Relaxed crystal structures

Ag2ZnIn (Fm-3m), relaxed in r2SCAN+rVV10:
{"group": "Fm-3m", "cell": {"a": 6.528}, "sites": [["In", "4a", 0, 0, 0], ["Zn", "4b", 0.5, 0.5, 0.5], ["Ag", "8c", 0.25, 0.25, 0.25]]}

CuZnIn (Imma), relaxed in r2SCAN+rVV10:
{"group": "Imma", "cell": {"a": 5.228, "b": 5.196, "c": 6.972}, "sites": [["In", "4e", 0, 0.25, 0.6305], ["Cu", "4a", 0, 0, 0], ["Zn", "4c", 0.25, 0.25, 0.25]]}

Ag5HgIn2 (Amm2), relaxed in r2SCAN+rVV10:
{"group": "Amm2", "cell": {"a": 4.796, "b": 6.016, "c": 10.336}, "sites": [["In", "2a", 0, 0, 0], ["Hg", "2a", 0, 0, 0.5087], ["Ag", "4d", 0, 0.2537, 0.2521], ["In", "2b", 0.5, 0, 0.3292], ["Ag", "2b", 0.5, 0, 0.8338], ["Ag", "4e", 0.5, 0.251, 0.5869]]}

Ag2ZnIn (P4/mmm), relaxed in r2SCAN+rVV10:
{"group": "P4/mmm", "cell": {"a": 3.217, "c": 6.755}, "sites": [["In", "1a", 0, 0, 0], ["Zn", "1b", 0, 0, 0.5], ["Ag", "2h", 0.5, 0.5, 0.2829]]}

Au2HgIn (Pmmn), relaxed in r2SCAN+rVV10:
{"group": "Pmmn", "origin": 2, "cell": {"a": 5.497, "b": 4.023, "c": 7.957}, "sites": [["In", "2a", 0.25, 0.25, 0.9338], ["Hg", "2b", 0.25, 0.75, 0.442], ["Au", "4f", 0.0012, 0.25, 0.2406]]}

Ag2HgIn (Pmmn), relaxed in r2SCAN+rVV10:
{"group": "Pmmn", "origin": 2, "cell": {"a": 6.117, "b": 4.789, "c": 5.271}, "sites": [["In", "2a", 0.25, 0.25, 0.6763], ["Hg", "2b", 0.25, 0.75, 0.3252], ["Ag", "4f", 0, 0.25, 0.1625]]}

Ag2ZnIn (Pmmn), relaxed in r2SCAN+rVV10:
{"group": "Pmmn", "origin": 2, "cell": {"a": 5.86, "b": 4.622, "c": 5.153}, "sites": [["In", "2a", 0.25, 0.25, 0.6576], ["Zn", "2b", 0.25, 0.75, 0.3015], ["Ag", "4f", 0.0015, 0.25, 0.1679]]}

CoZn2In (Pmmn), relaxed in r2SCAN+rVV10:
{"group": "Pmmn", "origin": 2, "cell": {"a": 5.296, "b": 4.077, "c": 5.645}, "sites": [["In", "2a", 0.25, 0.25, 0.5859], ["Co", "2b", 0.25, 0.75, 0.2569], ["Zn", "4f", -0.0021, 0.25, 0.1348]]}

AuZn2In (Pmmn), relaxed in r2SCAN+rVV10:
{"group": "Pmmn", "origin": 2, "cell": {"a": 5.453, "b": 4.232, "c": 6.148}, "sites": [["In", "2a", 0.25, 0.25, 0.5867], ["Au", "2b", 0.25, 0.75, 0.2414], ["Zn", "4f", -0.0158, 0.25, 0.1466]]}

Ag2ZnIn (Cmcm), relaxed in r2SCAN+rVV10:
{"group": "Cmcm", "cell": {"a": 5.901, "b": 10.27, "c": 4.607}, "sites": [["In", "4c", 0, 0.3321, 0.25], ["Zn", "4c", 0, 0.8458, 0.25], ["Ag", "8g", 0.2437, 0.0846, 0.25]]}
